Relaxed structures: P42/mnm MgSb2O6(100) on F-43m GaN(110)

1 cell of MgSb2O6(100) on 3 of GaN(110), with [010] along [001]; the film is strained by +3.1% and −3.3% in the plane and +0.7% along its normal. The learned potential PET-MAD placed the film on the substrate, for up to three pairs of terminations. DFT then relaxed up to 6 Å on each side of the interface, with the rest of the substrate held and the rest of the film rigid, and the same atoms of each slab alone.

The interface (36 Ga, 8 Mg, 36 N, 48 O and 16 Sb atoms), relaxed in r2SCAN+rVV10:
144
Lattice="0 4.4965 0 -9.5386 0 0 0 0 50.4" pbc="T T F"
N -9.536 3.362 6.746
N -6.356 3.362 6.746
N -3.177 3.362 6.746
Ga -7.947 2.466 6.974
Ga -4.767 2.466 6.974
Ga -1.588 2.466 6.974
Ga -9.537 0.015 8.304
Ga -6.357 0.015 8.304
Ga -3.177 0.015 8.304
N -7.947 1.116 8.344
N -4.768 1.116 8.344
N -1.588 1.116 8.344
N -6.358 3.382 9.929
N -3.179 3.382 9.929
N 0.001 3.382 9.929
Ga -7.948 2.258 9.956
Ga -4.768 2.258 9.956
Ga -1.589 2.258 9.956
Ga -6.359 0 11.522
Ga -3.179 0 11.522
Ga 0 0 11.522
N -7.949 1.124 11.522
N -4.769 1.124 11.522
N -1.59 1.124 11.522
Ga -7.949 2.248 13.112
Ga -4.769 2.248 13.112
Ga -1.59 2.248 13.112
N -6.359 3.372 13.112
N -3.179 3.372 13.112
N 0 3.372 13.112
Ga -6.359 0 14.701
Ga -3.179 0 14.701
Ga 0 0 14.701
N -7.949 1.124 14.701
N -4.769 1.124 14.701
N -1.59 1.124 14.701
Ga -7.949 2.248 16.291
Ga -4.769 2.248 16.291
Ga -1.59 2.248 16.291
N -6.359 3.372 16.291
N -3.179 3.372 16.291
N 0 3.372 16.291
Ga -6.359 0 17.881
Ga -3.179 0 17.881
Ga 0 0 17.881
N -7.949 1.124 17.881
N -4.769 1.124 17.881
N -1.59 1.124 17.881
Ga -7.952 2.246 19.473
Ga -4.767 2.246 19.473
Ga -1.59 2.248 19.469
N -9.536 3.369 19.457
N -6.359 3.367 19.463
N -3.182 3.369 19.457
Ga -6.359 0.001 21.033
N -1.59 1.127 21.049
Ga -3.171 4.495 21.038
Ga -0.01 4.495 21.038
N -7.947 1.122 21.078
N -4.772 1.122 21.078
N -9.535 3.362 22.599
N -6.36 3.373 22.619
N -3.184 3.362 22.599
Ga -1.59 2.224 22.685
Ga -7.962 2.264 22.661
Ga -4.758 2.264 22.661
Ga -6.36 0.039 24.148
Ga -3.146 0.014 24.168
Ga -0.035 0.014 24.168
N -1.591 1.072 24.232
N -7.945 1.109 24.306
N -4.774 1.109 24.306
O -9.467 3.197 25.456
O -6.36 3.237 25.48
O -3.253 3.197 25.456
Mg -1.591 2.143 26.1
Sb -7.978 2.158 26.147
Sb -4.742 2.158 26.147
O -6.36 1.197 26.894
O -9.471 1.12 26.967
O -3.249 1.12 26.968
O -7.988 3.385 27.689
O -4.731 3.385 27.689
O -1.591 3.418 27.68
Sb -3.175 4.345 28.493
Sb -0.006 4.345 28.492
Mg -6.36 4.375 28.494
O -1.591 0.781 29.319
O -8.014 0.803 29.369
O -4.706 0.803 29.372
O -9.488 3.047 29.967
O -6.359 3.016 29.989
O -3.233 3.047 29.968
Sb -7.944 2.12 30.837
Sb -4.774 2.12 30.84
Mg -1.591 2.12 30.838
O -9.486 1.224 31.746
O -6.362 1.247 31.717
O -3.234 1.226 31.75
O -8.004 3.475 32.268
O -4.717 3.472 32.272
O -1.594 3.493 32.301
Mg -6.36 4.369 33.18
Sb -3.175 4.37 33.182
Sb -0.005 4.367 33.178
O -1.587 0.745 34.058
O -8.002 0.765 34.088
O -4.715 0.765 34.091
O -9.485 3.012 34.608
O -6.356 2.991 34.64
O -3.232 3.014 34.612
Sb -7.944 2.12 35.519
Sb -4.774 2.12 35.522
Mg -1.591 2.12 35.52
O -9.486 1.224 36.428
O -6.362 1.247 36.399
O -3.234 1.226 36.432
O -8.004 3.475 36.949
O -4.717 3.472 36.954
O -1.594 3.493 36.983
Mg -6.36 4.369 37.861
Sb -3.175 4.37 37.863
Sb -0.005 4.367 37.86
O -1.589 0.762 38.721
O -8 0.783 38.757
O -4.72 0.782 38.76
O -9.483 3.039 39.319
O -3.237 3.041 39.322
O -6.359 2.997 39.355
Sb -7.939 2.105 40.218
Sb -4.779 2.105 40.218
Mg -1.591 2.147 40.189
O -9.518 1.167 41.041
O -3.203 1.165 41.042
O -6.359 1.178 41.097
O -8.03 3.344 41.733
O -4.691 3.343 41.733
O -1.591 3.373 41.834
Sb -3.18 4.457 42.563
Sb -0.003 4.459 42.562
Mg -6.362 4.441 42.713
O -1.591 0.706 43.521
O -8.112 0.49 43.647
O -4.611 0.491 43.646

The strained slab of P42/mnm MgSb2O6(100) alone (8 Mg, 48 O and 16 Sb atoms), relaxed in r2SCAN+rVV10:
72
Lattice="0 4.4965 0 -9.5386 0 0 0 0 32" pbc="T T F"
O -9.364 2.737 6.709
O -3.359 2.736 6.71
O -6.361 2.976 6.866
Mg -1.592 2.199 7.635
Sb -7.944 2.212 7.799
Sb -4.778 2.212 7.799
O -6.361 1.122 8.521
O -9.451 1.097 8.629
O -3.272 1.097 8.63
O -7.979 3.412 9.314
O -4.743 3.413 9.314
O -1.592 3.435 9.258
Sb -3.172 4.357 10.138
Sb -0.011 4.357 10.137
Mg -6.361 4.393 10.165
O -8.009 0.792 11.039
O -4.712 0.792 11.041
O -1.592 0.753 10.993
O -9.489 3.034 11.592
O -6.36 3.012 11.631
O -3.234 3.034 11.592
Sb -7.945 2.122 12.487
Sb -4.775 2.122 12.49
Mg -1.591 2.122 12.488
O -9.487 1.226 13.396
O -6.363 1.248 13.367
O -3.235 1.228 13.4
O -8.005 3.477 13.917
O -4.718 3.474 13.922
O -1.595 3.495 13.951
Mg -6.361 4.371 14.83
Sb -3.176 4.371 14.832
Sb -0.006 4.369 14.828
O -1.588 0.747 15.708
O -8.003 0.767 15.738
O -4.716 0.766 15.741
O -9.486 3.014 16.258
O -6.357 2.993 16.29
O -3.233 3.016 16.262
Sb -7.945 2.122 17.168
Sb -4.775 2.122 17.171
Mg -1.591 2.122 17.17
O -6.363 1.248 18.049
O -9.487 1.226 18.078
O -3.235 1.228 18.082
O -8.005 3.477 18.599
O -4.718 3.474 18.603
O -1.595 3.495 18.633
Mg -6.361 4.371 19.511
Sb -3.176 4.371 19.513
Sb -0.006 4.369 19.509
O -8.001 0.785 20.407
O -4.721 0.783 20.41
O -1.59 0.764 20.371
O -9.484 3.041 20.969
O -6.36 2.998 21.005
O -3.238 3.043 20.971
Mg -1.592 2.148 21.839
Sb -7.94 2.107 21.867
Sb -4.78 2.107 21.868
O -9.519 1.168 22.691
O -6.36 1.18 22.747
O -3.204 1.167 22.692
O -8.031 3.345 23.382
O -4.692 3.345 23.383
O -1.592 3.374 23.484
Sb -3.182 4.459 24.213
Sb -0.004 4.461 24.212
Mg -6.364 4.443 24.363
O -1.592 0.708 25.171
O -8.113 0.492 25.297
O -4.612 0.492 25.296
